Relaxed structures: Fm-3m Al(110) on I-42d AgAlS2(101)

6 cells of Al(110) on 2 of AgAlS2(101), with [1-10] along [010]; the film is strained by +1.5% and −1.5% in the plane and +0.4% along its normal. The learned potential PET-MAD placed the film on the substrate, for up to three pairs of terminations. DFT then relaxed up to 6 Å on each side of the interface, with the rest of the substrate held and the rest of the film rigid, and the same atoms of each slab alone.

The strained slab of Fm-3m Al(110) alone (Al54), relaxed in r2SCAN+rVV10:
54
Lattice="5.7075 0 0 0 11.7561 0 0 0 25.6" pbc="T T F"
Al 1.796 1.838 7.105
Al 4.65 1.838 7.105
Al 1.796 5.757 7.105
Al 4.65 5.757 7.105
Al 1.796 9.676 7.105
Al 4.65 9.676 7.105
Al 0.369 3.798 8.459
Al 3.223 3.798 8.459
Al 0.369 7.717 8.459
Al 3.223 7.717 8.459
Al 0.369 11.635 8.459
Al 3.223 11.635 8.459
Al 1.796 1.839 9.911
Al 4.65 1.839 9.911
Al 1.796 5.758 9.911
Al 4.65 5.758 9.911
Al 1.796 9.676 9.911
Al 4.65 9.676 9.911
Al 0.369 3.798 11.365
Al 3.223 3.798 11.365
Al 0.369 7.717 11.365
Al 3.223 7.717 11.365
Al 0.369 11.636 11.365
Al 3.223 11.636 11.365
Al 1.795 1.839 12.792
Al 4.649 1.839 12.792
Al 1.795 5.758 12.792
Al 4.649 5.758 12.792
Al 1.795 9.676 12.792
Al 4.649 9.676 12.792
Al 0.37 3.796 14.229
Al 3.224 3.796 14.229
Al 0.37 7.715 14.229
Al 3.224 7.715 14.229
Al 0.37 11.634 14.229
Al 3.224 11.634 14.229
Al 1.797 1.837 15.606
Al 4.651 1.837 15.606
Al 1.797 5.756 15.606
Al 4.651 5.756 15.606
Al 1.797 9.675 15.606
Al 4.651 9.675 15.606
Al 0.369 3.797 17.075
Al 3.223 3.797 17.075
Al 0.369 7.715 17.075
Al 3.223 7.715 17.075
Al 0.369 11.634 17.075
Al 3.223 11.634 17.075
Al 1.797 1.839 18.402
Al 4.651 1.839 18.402
Al 1.797 5.758 18.402
Al 4.651 5.758 18.402
Al 1.797 9.676 18.402
Al 4.651 9.676 18.402

The interface (Ag16Al70S32), relaxed in r2SCAN+rVV10:
118
Lattice="5.7075 0 0 0 11.7561 0 0 0 44.8" pbc="T T F"
S 2.004 2.576 6.515
S 4.857 8.454 6.515
Ag 0.199 1.154 6.992
Ag 3.052 7.032 6.992
Ag 0.299 3.887 7.774
Ag 3.152 9.765 7.774
S 4.156 0.287 8.321
S 1.302 6.165 8.321
Al 2.778 2.108 8.534
Al 5.631 7.986 8.534
S 4.008 3.885 9.26
S 1.154 9.763 9.26
Al 2.858 5.718 9.911
Al 0.005 11.596 9.911
S 1.434 1.535 10.297
S 4.288 7.413 10.297
Ag 5.686 3.453 11.134
Ag 2.833 9.331 11.134
S 1.679 5.259 11.77
S 4.532 11.137 11.77
Ag 2.854 1.197 12.393
Ag 0 7.075 12.393
S 4.281 3.135 13.237
S 1.427 9.013 13.237
Al 2.854 4.829 13.641
Al 0 10.707 13.641
S 1.175 0.767 14.264
S 4.029 6.645 14.264
Al 0 2.583 14.888
Al 2.854 8.461 14.888
S 1.427 4.276 15.292
S 4.281 10.154 15.292
Ag 2.854 0.336 16.136
Ag 0 6.214 16.136
S 4.532 2.152 16.759
S 1.679 8.03 16.759
Ag 2.854 3.968 17.383
Ag 0 9.846 17.383
S 1.427 0.028 18.227
S 4.281 5.906 18.227
Al 0 1.722 18.631
Al 2.854 7.6 18.631
S 1.175 3.538 19.254
S 4.029 9.416 19.254
Al 0 5.353 19.878
Al 2.854 11.232 19.878
S 4.279 1.167 20.289
S 1.447 7.022 20.305
Ag 2.866 3.126 21.139
Ag 0.078 9.022 21.085
S 4.488 4.982 21.719
S 1.701 10.842 21.767
Ag 5.517 0.705 22.454
Ag 2.557 6.566 22.58
S 4.201 8.5 23.022
S 1.316 2.663 23.108
Al 5.648 4.387 23.538
Al 2.913 10.249 23.578
S 4.014 0.307 24.43
S 1.024 6.109 24.529
Al 5.433 8.012 24.847
Al 2.541 2.058 24.926
S 3.98 3.893 24.977
S 1.256 9.724 25.025
Al 4.393 0.795 27.016
Al 1.462 0.979 27.081
Al 4.309 4.779 27.099
Al 1.424 4.867 27.086
Al 4.352 8.684 27.146
Al 1.601 8.822 27.149
Al 0.034 2.869 28.436
Al 2.899 6.745 28.395
Al 2.918 2.862 28.456
Al 0.08 6.779 28.453
Al 0.087 10.689 28.473
Al 2.956 10.757 28.454
Al 1.497 0.926 29.91
Al 4.362 0.926 29.937
Al 1.478 4.812 29.933
Al 4.335 4.829 29.948
Al 4.355 8.728 29.919
Al 1.516 8.728 29.962
Al 0.081 2.863 31.371
Al 2.913 2.862 31.364
Al 0.057 6.782 31.362
Al 2.939 6.779 31.367
Al 0.085 10.7 31.355
Al 2.923 10.714 31.355
Al 1.5 0.904 32.772
Al 4.354 0.904 32.772
Al 1.5 4.823 32.772
Al 4.354 4.823 32.772
Al 1.5 8.741 32.772
Al 4.354 8.741 32.772
Al 0.075 2.861 34.208
Al 2.929 2.861 34.208
Al 0.075 6.78 34.208
Al 2.929 6.78 34.208
Al 0.075 10.699 34.208
Al 2.929 10.699 34.208
Al 1.501 0.902 35.585
Al 4.355 0.902 35.585
Al 1.501 4.821 35.585
Al 4.355 4.821 35.585
Al 1.501 8.74 35.585
Al 4.355 8.74 35.585
Al 0.074 2.862 37.055
Al 2.928 2.862 37.055
Al 0.074 6.78 37.055
Al 2.928 6.78 37.055
Al 0.074 10.699 37.055
Al 2.928 10.699 37.055
Al 1.502 0.904 38.381
Al 4.355 0.904 38.381
Al 1.502 4.822 38.381
Al 4.355 4.822 38.381
Al 1.502 8.741 38.381
Al 4.355 8.741 38.381
